Relaxed structures: Fddd RuAl2(111) on Fd-3m Si(100)

4 cells of RuAl2(111) on 6 of Si(100), with [2-1-1] along [011]; the film is strained by +4.0% and −4.7% in the plane and +0.8% along its normal. The learned potential PET-MAD placed the film on the substrate, for up to three pairs of terminations. DFT then relaxed up to 6 Å on each side of the interface, with the rest of the substrate held and the rest of the film rigid, and the same atoms of each slab alone.

The interface (96 Al, 12 H, 48 Ru and 102 Si atoms), relaxed in r2SCAN+rVV10:
258
Lattice="7.6806 0 0 0 11.5209 0 0 0 60.48" pbc="T T F"
H 1.923 1.66 7.429
H 5.763 1.66 7.429
H 1.923 5.5 7.429
H 5.763 5.5 7.429
H 1.923 9.34 7.429
H 5.763 9.34 7.429
H 1.915 3.691 8.579
H 5.755 3.691 8.579
H 1.915 7.531 8.579
H 5.755 7.531 8.579
H 1.915 11.371 8.579
H 5.755 11.371 8.579
Si 1.92 2.223 8.803
Si 5.76 2.223 8.803
Si 1.92 6.063 8.803
Si 5.76 6.063 8.803
Si 1.92 9.904 8.803
Si 5.76 9.904 8.803
Si 3.839 1.896 10.094
Si 7.679 1.896 10.094
Si 3.839 5.736 10.094
Si 7.679 5.736 10.094
Si 3.839 9.576 10.094
Si 7.679 9.576 10.094
Si 0 3.818 11.45
Si 3.841 3.818 11.45
Si 0 7.658 11.45
Si 3.841 7.658 11.45
Si 0 11.498 11.45
Si 3.841 11.498 11.45
Si 1.92 0.002 12.806
Si 5.76 0.002 12.806
Si 1.92 3.842 12.806
Si 5.76 3.842 12.806
Si 1.92 7.683 12.806
Si 5.76 7.683 12.806
Si 1.92 1.92 14.161
Si 5.76 1.92 14.161
Si 1.92 5.76 14.161
Si 5.76 5.76 14.161
Si 1.92 9.601 14.161
Si 5.76 9.601 14.161
Si 0 1.92 15.519
Si 3.84 1.92 15.519
Si 0 5.76 15.519
Si 3.84 5.76 15.519
Si 0 9.601 15.519
Si 3.84 9.601 15.519
Si 0 0 16.876
Si 3.84 0 16.876
Si 0 3.84 16.876
Si 3.84 3.84 16.876
Si 0 7.681 16.876
Si 3.84 7.681 16.876
Si 1.92 0 18.234
Si 5.76 0 18.234
Si 1.92 3.84 18.234
Si 5.76 3.84 18.234
Si 1.92 7.681 18.234
Si 5.76 7.681 18.234
Si 1.92 1.92 19.592
Si 5.76 1.92 19.592
Si 1.92 5.76 19.592
Si 5.76 5.76 19.592
Si 1.92 9.601 19.592
Si 5.76 9.601 19.592
Si 0 1.92 20.95
Si 3.84 1.92 20.95
Si 0 5.76 20.95
Si 3.84 5.76 20.95
Si 0 9.601 20.95
Si 3.84 9.601 20.95
Si 0 0 22.307
Si 3.84 0 22.307
Si 0 3.84 22.307
Si 3.84 3.84 22.307
Si 0 7.681 22.307
Si 3.84 7.681 22.307
Si 1.92 0 23.665
Si 5.76 0 23.665
Si 1.92 3.84 23.665
Si 5.76 3.84 23.665
Si 1.92 7.681 23.665
Si 5.76 7.681 23.665
Si 1.92 1.92 25.023
Si 5.76 1.92 25.023
Si 1.92 5.76 25.023
Si 5.76 5.76 25.023
Si 1.92 9.601 25.023
Si 5.76 9.601 25.023
Si 7.678 1.875 26.362
Si 3.855 1.953 26.396
Si 3.811 5.746 26.373
Si 0.009 5.773 26.393
Si 0.008 9.65 26.421
Si 3.849 9.583 26.366
Si 7.67 3.79 27.666
Si 3.748 7.654 27.718
Si 3.955 11.514 27.682
Si 3.814 3.874 27.801
Si 7.651 7.714 27.765
Si 0.11 0.047 27.852
Si 5.796 3.752 29.039
Si 5.67 7.544 29.03
Si 2.146 0.212 29.11
Si 1.828 3.97 29.093
Si 1.867 7.857 29.188
Si 5.815 11.425 29.193
Si 1.146 5.889 30.336
Si 5.127 9.41 30.3
Si 5.431 1.854 30.414
Si 1.854 9.888 30.501
Si 5.355 6.413 31.095
Al 2.953 1.334 31.324
Si 1.355 3.457 31.337
Al 6.636 4.166 31.32
Al 3.038 7.177 31.502
Al 7.147 10.14 31.538
Al 3.861 4.439 32.088
Al 7.492 1.367 32.209
Al 0.019 7.185 32.186
Al 3.751 10.018 32.29
Ru 5.532 8.333 32.648
Ru 5.244 2.482 32.683
Ru 1.534 11.116 32.67
Ru 1.67 5.4 32.753
Ru 2.177 2.546 33.459
Ru 6.078 5.486 33.451
Ru 2.292 8.312 33.595
Ru 6.129 11.186 33.625
Al 3.788 0.614 33.817
Al 7.564 3.507 33.829
Al 3.783 6.355 33.922
Al 7.665 9.225 33.92
Al 0.645 0.8 34.746
Al 4.512 3.717 34.73
Al 0.707 6.574 34.753
Al 4.538 9.442 34.755
Al 5.93 1.645 35.136
Al 5.995 7.405 35.146
Al 2.158 10.307 35.14
Al 2.097 4.5 35.156
Al 2.886 1.751 35.981
Al 6.748 4.655 35.989
Al 2.912 7.543 36.004
Al 6.739 10.407 36
Ru 0.615 2.758 36.334
Ru 4.477 5.637 36.349
Ru 0.63 8.513 36.371
Ru 4.451 11.398 36.356
Ru 5.173 2.813 37.237
Ru 1.333 5.694 37.237
Ru 5.173 8.574 37.237
Ru 1.333 11.454 37.237
Al 6.751 0.933 37.579
Al 2.91 3.813 37.579
Al 6.751 6.693 37.579
Al 2.91 9.574 37.579
Al 3.655 1.027 38.462
Al 7.495 3.907 38.462
Al 3.655 6.787 38.462
Al 7.495 9.667 38.462
Al 1.281 1.885 38.836
Al 5.121 4.766 38.836
Al 1.281 7.646 38.836
Al 5.121 10.526 38.836
Al 5.858 1.987 39.716
Al 2.017 4.867 39.716
Al 5.858 7.747 39.716
Al 2.017 10.628 39.716
Ru 7.432 0.099 40.058
Ru 3.592 2.979 40.058
Ru 7.432 5.86 40.058
Ru 3.592 8.74 40.058
Ru 4.317 0.149 40.943
Ru 0.476 3.029 40.943
Ru 4.317 5.91 40.943
Ru 0.476 8.79 40.943
Al 2.054 1.149 41.284
Al 5.894 4.029 41.284
Al 2.054 6.91 41.284
Al 5.894 9.79 41.284
Al 6.639 1.243 42.167
Al 2.798 4.123 42.167
Al 6.639 7.003 42.167
Al 2.798 9.883 42.167
Al 4.265 2.101 42.541
Al 0.424 4.982 42.541
Al 4.265 7.862 42.541
Al 0.424 10.742 42.541
Al 1.161 2.203 43.421
Al 5.001 5.083 43.421
Al 1.161 7.963 43.421
Al 5.001 10.844 43.421
Ru 2.735 0.315 43.763
Ru 6.575 3.196 43.763
Ru 2.735 6.076 43.763
Ru 6.575 8.956 43.763
Ru 7.3 0.365 44.648
Ru 3.46 3.246 44.648
Ru 7.3 6.126 44.648
Ru 3.46 9.006 44.648
Al 5.038 1.365 44.99
Al 1.197 4.245 44.99
Al 5.038 7.126 44.99
Al 1.197 10.006 44.99
Al 1.942 1.459 45.873
Al 5.782 4.339 45.873
Al 1.942 7.219 45.873
Al 5.782 10.099 45.873
Al 7.249 2.317 46.247
Al 3.408 5.198 46.247
Al 7.249 8.078 46.247
Al 3.408 10.958 46.247
Al 4.145 2.419 47.127
Al 0.305 5.299 47.127
Al 4.145 8.179 47.127
Al 0.305 11.06 47.127
Ru 5.719 0.531 47.469
Ru 1.879 3.412 47.469
Ru 5.719 6.292 47.469
Ru 1.879 9.172 47.469
Ru 2.593 0.593 48.327
Ru 6.433 3.473 48.327
Ru 2.593 6.353 48.327
Ru 6.433 9.233 48.327
Al 0.318 1.578 48.716
Al 4.158 4.458 48.716
Al 0.318 7.339 48.716
Al 4.158 10.219 48.716
Al 4.923 1.677 49.574
Al 1.083 4.558 49.574
Al 4.923 7.438 49.574
Al 1.083 10.318 49.574
Al 2.542 2.531 50.001
Al 6.383 5.412 50.001
Al 2.542 8.292 50.001
Al 6.383 11.172 50.001
Al 7.078 2.752 50.788
Al 3.238 5.632 50.788
Al 7.078 8.512 50.788
Al 3.238 11.392 50.788
Ru 0.937 0.768 51.09
Ru 4.777 3.648 51.09
Ru 0.937 6.529 51.09
Ru 4.777 9.409 51.09
Ru 5.538 0.771 52.047
Ru 1.698 3.651 52.047
Ru 5.538 6.532 52.047
Ru 1.698 9.412 52.047
Al 3.392 1.948 52.559
Al 7.232 4.828 52.559
Al 3.392 7.708 52.559
Al 7.232 10.588 52.559
Al 0.015 1.965 53.086
Al 3.855 4.846 53.086
Al 0.015 7.726 53.086
Al 3.855 10.606 53.086

The strained slab of Fddd RuAl2(111) alone (96 Al and 48 Ru atoms), relaxed in r2SCAN+rVV10:
144
Lattice="7.6806 0 0 0 11.5209 0 0 0 34.56" pbc="T T F"
Al 3.282 1.301 6.542
Al 7.123 4.182 6.542
Al 3.282 7.062 6.542
Al 7.123 9.942 6.542
Al 7.54 1.332 7.083
Al 3.7 4.213 7.083
Al 7.54 7.093 7.083
Al 3.7 9.973 7.083
Ru 5.401 2.518 7.608
Ru 1.561 5.399 7.608
Ru 5.401 8.279 7.608
Ru 1.561 11.159 7.608
Ru 2.293 2.538 8.507
Ru 6.133 5.418 8.507
Ru 2.293 8.299 8.507
Ru 6.133 11.179 8.507
Al 3.827 0.542 8.861
Al 7.667 3.422 8.861
Al 3.826 6.302 8.861
Al 7.667 9.182 8.861
Al 0.689 0.799 9.638
Al 4.529 3.679 9.638
Al 0.689 6.56 9.638
Al 4.529 9.44 9.638
Al 5.976 1.633 10.067
Al 2.136 4.513 10.067
Al 5.976 7.393 10.067
Al 2.136 10.273 10.067
Al 2.906 1.756 10.916
Al 6.747 4.637 10.915
Al 2.907 7.517 10.916
Al 6.747 10.397 10.916
Ru 0.633 2.739 11.297
Ru 4.473 5.619 11.297
Ru 0.633 8.499 11.297
Ru 4.473 11.379 11.297
Ru 5.175 2.8 12.164
Ru 1.335 5.68 12.164
Ru 5.175 8.56 12.164
Ru 1.335 11.44 12.164
Al 6.753 0.919 12.505
Al 2.912 3.799 12.505
Al 6.753 6.68 12.505
Al 2.912 9.56 12.505
Al 3.657 1.013 13.388
Al 7.497 3.893 13.388
Al 3.657 6.773 13.388
Al 7.497 9.653 13.388
Al 1.283 1.871 13.762
Al 5.123 4.752 13.762
Al 1.283 7.632 13.762
Al 5.123 10.512 13.762
Al 5.86 1.973 14.642
Al 2.019 4.853 14.642
Al 5.86 7.733 14.642
Al 2.019 10.614 14.642
Ru 7.434 0.085 14.985
Ru 3.594 2.966 14.985
Ru 7.434 5.846 14.985
Ru 3.594 8.726 14.985
Ru 4.319 0.135 15.869
Ru 0.478 3.016 15.869
Ru 4.319 5.896 15.869
Ru 0.478 8.776 15.869
Al 2.056 1.135 16.211
Al 5.896 4.016 16.211
Al 2.056 6.896 16.211
Al 5.896 9.776 16.211
Al 6.641 1.229 17.094
Al 2.8 4.109 17.094
Al 6.641 6.989 17.094
Al 2.8 9.87 17.094
Al 4.267 2.087 17.468
Al 0.426 4.968 17.468
Al 4.267 7.848 17.468
Al 0.426 10.728 17.468
Al 1.163 2.189 18.348
Al 5.003 5.069 18.348
Al 1.163 7.95 18.348
Al 5.003 10.83 18.348
Ru 2.737 0.301 18.69
Ru 6.577 3.182 18.69
Ru 2.737 6.062 18.69
Ru 6.577 8.942 18.69
Ru 7.302 0.352 19.575
Ru 3.462 3.232 19.575
Ru 7.302 6.112 19.575
Ru 3.462 8.992 19.575
Al 5.04 1.351 19.916
Al 1.199 4.231 19.916
Al 5.04 7.112 19.916
Al 1.199 9.992 19.916
Al 1.944 1.445 20.799
Al 5.784 4.325 20.799
Al 1.944 7.205 20.799
Al 5.784 10.086 20.799
Al 7.251 2.304 21.173
Al 3.41 5.184 21.173
Al 7.251 8.064 21.173
Al 3.41 10.944 21.173
Al 4.147 2.405 22.053
Al 0.306 5.285 22.053
Al 4.147 8.166 22.053
Al 0.306 11.046 22.053
Ru 5.721 0.517 22.396
Ru 1.881 3.398 22.396
Ru 5.721 6.278 22.396
Ru 1.881 9.158 22.396
Ru 2.595 0.579 23.254
Ru 6.435 3.459 23.254
Ru 2.595 6.339 23.254
Ru 6.435 9.219 23.254
Al 0.32 1.565 23.642
Al 4.16 4.445 23.642
Al 0.32 7.325 23.642
Al 4.16 10.205 23.642
Al 4.925 1.664 24.501
Al 1.085 4.544 24.501
Al 4.925 7.424 24.501
Al 1.085 10.304 24.501
Al 2.544 2.518 24.927
Al 6.385 5.398 24.927
Al 2.544 8.278 24.927
Al 6.385 11.158 24.927
Al 7.08 2.738 25.715
Al 3.24 5.618 25.715
Al 7.08 8.498 25.715
Al 3.24 11.379 25.715
Ru 0.939 0.754 26.017
Ru 4.779 3.635 26.017
Ru 0.939 6.515 26.017
Ru 4.779 9.395 26.017
Ru 5.54 0.757 26.973
Ru 1.7 3.638 26.973
Ru 5.54 6.518 26.973
Ru 1.7 9.398 26.973
Al 3.394 1.934 27.486
Al 7.234 4.814 27.486
Al 3.394 7.694 27.486
Al 7.234 10.574 27.486
Al 0.017 1.952 28.013
Al 3.857 4.832 28.013
Al 0.017 7.712 28.013
Al 3.857 10.592 28.013
